Relaxed structures: Fm-3m TiN(100) on R-3m SrSn2As2(0001)

9 cells of TiN(100) on 5 of SrSn2As2(0001), with [001] along [1-210]; the film is strained by −0.1% and −3.8% in the plane and +0.9% along its normal. The learned potential PET-MAD placed the film on the substrate, for up to three pairs of terminations. DFT then relaxed up to 6 Å on each side of the interface, with the rest of the substrate held and the rest of the film rigid, and the same atoms of each slab alone.

The interface (20 As, 54 N, 20 Sn, 10 Sr and 54 Ti atoms), relaxed in r2SCAN+rVV10:
158
Lattice="4.2298 0 0 -2.1149 18.3154 0 0 0 43.2" pbc="T T F"
Sn -0.001 2.445 7.003
Sn 2.114 6.108 7.003
Sn -0.001 9.771 7.003
Sn 2.114 13.434 7.003
Sn -0.001 17.097 7.003
As 0 0.004 8.39
As 2.115 3.667 8.39
As 0 7.331 8.39
As 2.115 10.994 8.39
As 0 14.657 8.39
Sr 2.114 1.225 10.32
Sr -0.001 4.888 10.32
Sr 2.114 8.551 10.32
Sr -0.001 12.214 10.32
Sr 2.114 15.877 10.32
As 0 2.442 12.293
As 2.115 6.105 12.293
As 0 9.768 12.293
As 2.115 13.431 12.293
As 0 17.094 12.293
Sn 0 0 13.649
Sn 2.115 3.663 13.649
Sn 0 7.326 13.649
Sn 2.115 10.989 13.649
Sn 0 14.652 13.649
Sn 2.115 1.221 15.887
Sn 0 4.884 15.887
Sn 2.115 8.547 15.887
Sn 0 12.21 15.887
Sn 2.115 15.873 15.887
As 0 2.442 17.243
As 2.115 6.105 17.243
As 0 9.768 17.243
As 2.115 13.431 17.243
As 0 17.094 17.243
Sr 2.115 3.664 19.099
Sr -0.003 7.338 19.246
Sr 2.111 10.961 19.168
Sr -0.001 14.681 19.227
Sr 2.113 18.3 19.188
As 0.002 4.811 21.05
As 2.112 1.285 21.06
As -0.007 12.203 21.06
As 2.108 8.542 21.356
As 2.112 15.897 21.381
Sn -0.004 2.472 22.444
Sn 2.117 5.887 22.516
Sn -0.009 9.907 22.542
Sn 2.107 13.295 22.514
Sn -0.005 17.316 22.562
N 4.199 0.149 25.442
N 2.085 2.191 25.434
N -0.031 4.245 25.446
N -0.03 12.373 25.445
Ti 2.085 0.138 25.55
Ti -0.03 2.202 25.513
N 2.082 6.281 25.517
N -0.031 8.286 25.453
Ti -0.03 10.327 25.527
N 2.085 10.331 25.451
Ti 2.085 12.385 25.539
N 2.084 14.424 25.483
N -0.032 16.416 25.502
Ti 2.084 4.243 25.57
Ti -0.032 6.267 25.616
Ti 2.084 8.3 25.61
Ti -0.031 14.402 25.62
Ti 2.083 16.436 25.62
N 2.084 0.165 27.584
Ti 4.199 0.177 27.625
N -0.031 2.195 27.575
Ti 2.084 2.192 27.612
Ti -0.031 4.216 27.632
N 2.084 4.225 27.58
N -0.032 6.266 27.603
Ti -0.032 8.314 27.645
N 2.083 8.305 27.598
N -0.031 10.337 27.589
Ti 2.084 10.352 27.625
Ti -0.031 12.354 27.628
N 2.084 12.369 27.583
N -0.031 14.401 27.6
N 2.083 16.441 27.605
Ti 2.083 6.259 27.655
Ti 2.084 14.393 27.653
Ti -0.032 16.447 27.655
Ti 2.084 0.159 29.705
Ti -0.031 2.195 29.7
Ti 2.083 4.231 29.704
Ti -0.032 6.265 29.712
Ti 2.084 8.301 29.711
Ti -0.031 10.334 29.707
Ti 2.084 12.371 29.705
Ti -0.031 14.406 29.712
Ti 2.083 16.443 29.712
N 4.199 0.161 29.759
N 2.084 2.196 29.753
N -0.031 4.23 29.76
N 2.083 6.265 29.773
N -0.031 8.3 29.766
N 2.084 10.335 29.759
N -0.031 12.371 29.76
N 2.083 14.407 29.77
N -0.031 16.441 29.772
N 2.085 0.16 31.847
N -0.03 2.195 31.847
N 2.085 4.23 31.847
N -0.03 6.265 31.847
N 2.085 8.3 31.847
N -0.03 10.335 31.847
N 2.085 12.37 31.847
N -0.03 14.405 31.847
N 2.085 16.44 31.847
Ti 4.199 0.161 31.88
Ti 2.084 2.196 31.88
Ti -0.031 4.231 31.88
Ti 2.084 6.266 31.88
Ti -0.031 8.301 31.88
Ti 2.084 10.336 31.88
Ti -0.031 12.371 31.88
Ti 2.084 14.406 31.88
Ti -0.031 16.441 31.88
Ti 2.081 0.159 33.969
N 4.198 0.158 33.992
Ti -0.034 2.194 33.969
N 2.083 2.193 33.992
N -0.032 4.228 33.992
Ti 2.081 4.229 33.969
Ti -0.034 6.264 33.969
N 2.083 6.263 33.992
N -0.032 8.299 33.992
Ti 2.081 8.299 33.969
Ti -0.034 10.334 33.969
N 2.083 10.334 33.992
N -0.032 12.368 33.992
Ti 2.081 12.369 33.969
Ti -0.034 14.404 33.969
N 2.083 14.404 33.992
N -0.032 16.439 33.992
Ti 2.081 16.439 33.969
Ti 4.199 0.158 35.993
Ti 2.084 2.193 35.993
Ti -0.031 4.229 35.993
Ti 2.084 6.263 35.993
Ti -0.031 8.299 35.993
Ti 2.084 10.334 35.993
Ti -0.031 12.369 35.993
Ti 2.084 14.404 35.993
Ti -0.031 16.439 35.993
N 2.084 0.16 36.201
N -0.031 2.195 36.201
N 2.084 4.23 36.201
N -0.031 6.265 36.201
N 2.084 8.3 36.201
N -0.031 10.335 36.201
N 2.084 12.37 36.201
N -0.031 14.405 36.201
N 2.084 16.44 36.201

The strained slab of Fm-3m TiN(100) alone (54 N and 54 Ti atoms), relaxed in r2SCAN+rVV10:
108
Lattice="4.2298 0 0 -2.1149 18.3154 0 0 0 24" pbc="T T F"
N 4.197 0.168 6.626
N 2.082 2.203 6.626
N -0.033 4.237 6.626
N 2.082 6.273 6.626
N -0.033 8.308 6.626
N 2.082 10.343 6.626
N -0.033 12.378 6.626
N 2.082 14.413 6.626
N -0.033 16.448 6.626
Ti 2.082 0.168 6.812
Ti -0.033 2.203 6.812
Ti 2.082 4.238 6.812
Ti -0.033 6.273 6.812
Ti 2.082 8.308 6.812
Ti -0.033 10.343 6.812
Ti 2.082 12.378 6.812
Ti -0.033 14.413 6.812
Ti 2.082 16.448 6.812
N 2.082 0.168 8.797
N -0.033 2.203 8.797
N 2.082 4.238 8.797
N -0.033 6.273 8.797
N 2.082 8.308 8.797
N -0.033 10.343 8.797
N 2.082 12.378 8.797
N -0.033 14.413 8.797
N 2.082 16.448 8.797
Ti 4.196 0.168 8.852
Ti 2.082 2.203 8.852
Ti -0.033 4.238 8.852
Ti 2.082 6.273 8.852
Ti -0.033 8.308 8.852
Ti 2.082 10.343 8.852
Ti -0.033 12.378 8.852
Ti 2.082 14.413 8.852
Ti -0.033 16.448 8.852
Ti 2.082 0.168 10.905
Ti -0.033 2.203 10.905
Ti 2.082 4.238 10.905
Ti -0.033 6.273 10.905
Ti 2.082 8.308 10.905
Ti -0.033 10.343 10.905
Ti 2.082 12.378 10.905
Ti -0.033 14.413 10.905
Ti 2.082 16.448 10.905
N 4.197 0.168 10.969
N 2.082 2.203 10.969
N -0.033 4.238 10.969
N 2.082 6.273 10.969
N -0.033 8.308 10.969
N 2.082 10.343 10.969
N -0.033 12.378 10.969
N 2.082 14.413 10.969
N -0.033 16.448 10.969
N 2.083 0.167 13.051
Ti 4.196 0.168 13.084
N -0.032 2.202 13.051
Ti 2.082 2.203 13.084
Ti -0.033 4.238 13.084
N 2.083 4.237 13.051
N -0.032 6.272 13.051
Ti 2.082 6.273 13.084
Ti -0.033 8.308 13.084
N 2.083 8.307 13.051
N -0.032 10.342 13.051
Ti 2.082 10.343 13.084
Ti -0.033 12.378 13.084
N 2.083 12.377 13.051
N -0.032 14.412 13.051
Ti 2.081 14.413 13.084
Ti -0.033 16.448 13.084
N 2.083 16.447 13.051
Ti 2.079 0.166 15.174
N 4.196 0.165 15.197
Ti -0.036 2.2 15.174
N 2.081 2.2 15.197
N -0.034 4.235 15.197
Ti 2.079 4.236 15.174
Ti -0.036 6.271 15.174
N 2.081 6.27 15.197
N -0.034 8.305 15.197
Ti 2.079 8.306 15.174
Ti -0.036 10.341 15.174
N 2.081 10.34 15.197
N -0.034 12.375 15.197
Ti 2.079 12.376 15.174
Ti -0.036 14.411 15.174
N 2.081 14.41 15.197
N -0.034 16.445 15.197
Ti 2.079 16.446 15.174
Ti 4.197 0.165 17.197
Ti 2.082 2.2 17.197
Ti -0.033 4.235 17.197
Ti 2.082 6.27 17.197
Ti -0.033 8.306 17.197
Ti 2.082 10.341 17.197
Ti -0.033 12.376 17.197
Ti 2.082 14.411 17.197
Ti -0.033 16.446 17.197
N 2.082 0.167 17.405
N -0.033 2.202 17.405
N 2.082 4.237 17.405
N -0.033 6.272 17.405
N 2.082 8.307 17.405
N -0.033 10.342 17.405
N 2.082 12.377 17.405
N -0.033 14.412 17.405
N 2.082 16.447 17.405
